Relaxed crystal structures

KBaPrWO6 (F-43m), relaxed in r2SCAN:
{"group": "F-43m", "cell": {"a": 8.555}, "sites": [["K", "4a", 0, 0, 0], ["Ba", "4b", 0.5, 0.5, 0.5], ["Pr", "4c", 0.25, 0.25, 0.25], ["W", "4d", 0.75, 0.75, 0.75], ["O", "24g", 0.525, 0.25, 0.25]]}

PrAlO3 (R-3c), relaxed in r2SCAN:
{"group": "R-3c", "cell": {"a": 5.348, "c": 12.983}, "sites": [["Pr", "6a", 0, 0, 0.25], ["Al", "6b", 0, 0, 0], ["O", "18e", 0.4575, 0, 0.25]]}

Ba2PrSbO6 (R-3), relaxed in r2SCAN:
{"group": "R-3", "cell": {"a": 6.115, "c": 14.834}, "sites": [["Ba", "6c", 0, 0, 0.2513], ["Pr", "3a", 0, 0, 0], ["Sb", "3b", 0, 0, 0.5], ["O", "18f", 0.029, 0.4689, 0.2442]]}

BaCaPrBiO6 (P-1), relaxed in r2SCAN:
{"group": "P-1", "cell": {"a": 6.014, "b": 6.102, "c": 8.661, "alpha": 89.96, "beta": 89.73, "gamma": 90.06}, "sites": [["Ba", "2i", 0.0076, 0.5363, 0.2495], ["Ca", "2i", 0.4988, 0.034, 0.2482], ["Pr", "1a", 0, 0, 0], ["Pr", "1h", 0.5, 0.5, 0.5], ["Bi", "1b", 0, 0, 0.5], ["Bi", "1e", 0.5, 0.5, 0], ["O", "2i", 0.1127, 0.0029, 0.7343], ["O", "2i", 0.1808, 0.2879, 0.4664], ["O", "2i", 0.2087, 0.3176, 0.024], ["O", "2i", 0.2903, 0.8217, 0.4337], ["O", "2i", 0.3279, 0.7943, 0.0638], ["O", "2i", 0.4348, 0.5753, 0.7651]]}

PrLuO3 (Pnma), relaxed in r2SCAN:
{"group": "Pnma", "cell": {"a": 6.016, "b": 8.359, "c": 5.766}, "sites": [["Pr", "4c", 0.0557, 0.25, 0.4819], ["Lu", "4a", 0, 0, 0], ["O", "4c", 0.4447, 0.25, 0.627], ["O", "8d", 0.1959, 0.5674, 0.6934]]}

Pr2O3 (P-3m1), relaxed in r2SCAN:
{"group": "P-3m1", "cell": {"a": 3.89, "c": 6.074}, "sites": [["Pr", "2d", "1/3", "2/3", 0.2475], ["O", "1a", 0, 0, 0], ["O", "2d", "1/3", "2/3", 0.6453]]}

Pr2O3 (Ia-3), relaxed in r2SCAN:
{"group": "Ia-3", "cell": {"a": 11.249}, "sites": [["Pr", "8b", 0.25, 0.25, 0.25], ["Pr", "24d", 0.9697, 0, 0.25], ["O", "48e", 0.3905, 0.1492, 0.3785]]}

PrScO3 (Pnma), relaxed in r2SCAN:
{"group": "Pnma", "cell": {"a": 5.806, "b": 8.051, "c": 5.613}, "sites": [["Pr", "4c", 0.0534, 0.25, 0.4856], ["Sc", "4a", 0, 0, 0], ["O", "4c", 0.4637, 0.25, 0.6034], ["O", "8d", 0.202, 0.555, 0.7013]]}

Pr3GaO6 (Cmc21), relaxed in r2SCAN:
{"group": "Cmc2_1", "cell": {"a": 9.305, "b": 11.665, "c": 5.647}, "sites": [["Pr", "4a", 0, 0.1044, 0], ["Pr", "8b", 0.1927, 0.3937, 0.0425], ["Ga", "4a", 0, 0.3081, 0.5772], ["O", "4a", 0, 0.2851, 0.2535], ["O", "4a", 0, 0.457, 0.7049], ["O", "8b", 0.1532, 0.2401, 0.7418], ["O", "8b", 0.1592, 0.0125, 0.2735]]}

PrInO3 (Pnma), relaxed in r2SCAN:
{"group": "Pnma", "cell": {"a": 5.956, "b": 8.201, "c": 5.671}, "sites": [["Pr", "4c", 0.0605, 0.25, 0.4813], ["In", "4a", 0, 0, 0], ["O", "4c", 0.4521, 0.25, 0.6187], ["O", "8d", 0.1968, 0.5621, 0.694]]}

PrGaO3 (Pnma), relaxed in r2SCAN:
{"group": "Pnma", "cell": {"a": 5.516, "b": 7.761, "c": 5.477}, "sites": [["Pr", "4c", 0.0378, 0.25, 0.4909], ["Ga", "4a", 0, 0, 0], ["O", "4c", 0.4852, 0.25, 0.5761], ["O", "8d", 0.2159, 0.5411, 0.7168]]}

PrBO3 (Pnma), relaxed in r2SCAN:
{"group": "Pnma", "cell": {"a": 5.794, "b": 5.069, "c": 8.165}, "sites": [["Pr", "4c", 0.2427, 0.25, 0.0844], ["B", "4c", 0.0837, 0.25, 0.7383], ["O", "4c", 0.0995, 0.25, 0.5714], ["O", "8d", 0.0877, 0.0167, 0.8233]]}

PrB3O6 (C2/c), relaxed in r2SCAN:
{"group": "C2/c", "cell": {"a": 9.842, "b": 8.126, "c": 6.421, "beta": 126.69}, "sites": [["Pr", "4e", 0, 0.1977, 0.25], ["B", "4e", 0, 0.7791, 0.25], ["B", "8f", 0.2254, 0.432, 0.0821], ["O", "8f", 0.1028, 0.3115, 0.9916], ["O", "8f", 0.1059, 0.1121, 0.7132], ["O", "8f", 0.2003, 0.4141, 0.4982]]}

B2O3 (P3121), relaxed in r2SCAN:
{"group": "P3_121", "cell": {"a": 4.34, "c": 8.39}, "sites": [["B", "6c", 0.3976, 0.2298, 0.2247], ["O", "3a", 0.1599, 0, "1/3"], ["O", "6c", 0.5981, 0.144, 0.1285]]}

LiSrPrTeO6 (Cm), relaxed in r2SCAN:
{"group": "Cm", "cell": {"a": 9.685, "b": 5.542, "c": 5.636, "beta": 125.25}, "sites": [["Li", "2a", 0, 0, 0], ["Sr", "2a", 0.248, 0, 0.7423], ["Pr", "2a", 0.747, 0, 0.2571], ["Te", "2a", 0.4977, 0, 0.495], ["O", "2a", 0.2611, 0, 0.192], ["O", "2a", 0.7329, 0, 0.816], ["O", "4b", 0.0409, 0.2643, 0.2958], ["O", "4b", 0.4572, 0.2488, 0.6836]]}
